Relaxed structures: Cmcm YSi(010) on I41/amd CaCrO4(100)

8 cells of YSi(010) on 3 of CaCrO4(100), with [201] along [01-1]; the film is strained by +3.1% and +0.1% in the plane and −0.3% along its normal. The learned potential PET-MAD placed the film on the substrate, for up to three pairs of terminations. DFT then relaxed up to 6 Å on each side of the interface, with the rest of the substrate held and the rest of the film rigid, and the same atoms of each slab alone.

The strained slab of Cmcm YSi(010) alone (48 Si and 48 Y atoms), relaxed in r2SCAN+rVV10:
96
Lattice="6.2562 7.2173 0 -12.5123 7.2173 0 0 0 26.88" pbc="T T F"
Y -2.256 1.361 6.813
Y 1.655 3.165 6.813
Y -3.82 4.97 6.813
Y -9.294 6.774 6.813
Y 0.091 6.774 6.813
Y -5.384 8.578 6.813
Y -1.473 10.383 6.813
Y -6.948 12.187 6.813
Si -1.082 4.067 7.372
Si -6.556 5.872 7.372
Si 2.828 5.872 7.372
Si -12.031 7.676 7.372
Si -2.646 7.676 7.372
Si -8.121 9.48 7.372
Si 1.264 9.48 7.372
Si -4.21 11.284 7.372
Si -0.301 2.263 8.997
Si -5.775 4.067 8.997
Si -1.865 5.872 8.997
Si -7.339 7.676 8.997
Si 2.045 7.676 8.997
Si -3.429 9.48 8.997
Si -8.903 11.285 8.997
Si -4.993 13.089 8.997
Y -3.038 3.165 9.662
Y -8.512 4.969 9.662
Y 0.872 4.969 9.662
Y -4.602 6.774 9.662
Y 4.783 6.773 9.662
Y -10.076 8.578 9.662
Y -0.691 8.578 9.662
Y -6.166 10.382 9.662
Y -0.301 2.261 11.976
Y -5.775 4.066 11.976
Y -1.865 5.87 11.976
Y -7.339 7.674 11.976
Y 2.045 7.674 11.976
Y -3.429 9.479 11.976
Y -8.903 11.283 11.976
Y -4.993 13.087 11.976
Si -3.037 3.162 12.642
Si -8.511 4.967 12.642
Si 0.873 4.967 12.642
Si -4.601 6.771 12.642
Si 4.783 6.771 12.642
Si -10.075 8.575 12.642
Si -0.691 8.575 12.642
Si -6.165 10.38 12.642
Si -2.254 1.359 14.239
Si 1.656 3.164 14.239
Si -3.818 4.968 14.239
Si -9.292 6.772 14.239
Si 0.092 6.772 14.239
Si -5.382 8.577 14.239
Si -1.472 10.381 14.239
Si -6.946 12.185 14.239
Y -1.082 4.067 14.907
Y -6.556 5.871 14.907
Y 2.828 5.871 14.907
Y -12.03 7.675 14.907
Y -2.646 7.675 14.907
Y -8.12 9.48 14.907
Y 1.264 9.48 14.907
Y -4.21 11.284 14.907
Y -2.256 1.36 17.208
Y 1.654 3.165 17.208
Y -3.82 4.969 17.208
Y -9.294 6.773 17.208
Y 0.09 6.773 17.208
Y -5.384 8.578 17.208
Y -1.474 10.382 17.208
Y -6.948 12.186 17.208
Si -1.084 4.069 17.906
Si -6.558 5.874 17.906
Si 2.826 5.874 17.906
Si -12.032 7.678 17.906
Si -2.648 7.678 17.906
Si -8.122 9.482 17.906
Si 1.262 9.482 17.906
Si -4.212 11.287 17.906
Si -0.301 2.266 19.475
Si -5.775 4.071 19.475
Si -1.865 5.875 19.475
Si -7.339 7.679 19.475
Si 2.045 7.679 19.475
Si -3.429 9.484 19.475
Si -8.903 11.288 19.475
Si -4.993 13.092 19.475
Y -3.038 3.169 20.055
Y -8.512 4.974 20.055
Y 0.872 4.974 20.055
Y -4.602 6.778 20.055
Y 4.783 6.778 20.055
Y -10.076 8.582 20.055
Y -0.692 8.582 20.055
Y -6.166 10.387 20.055
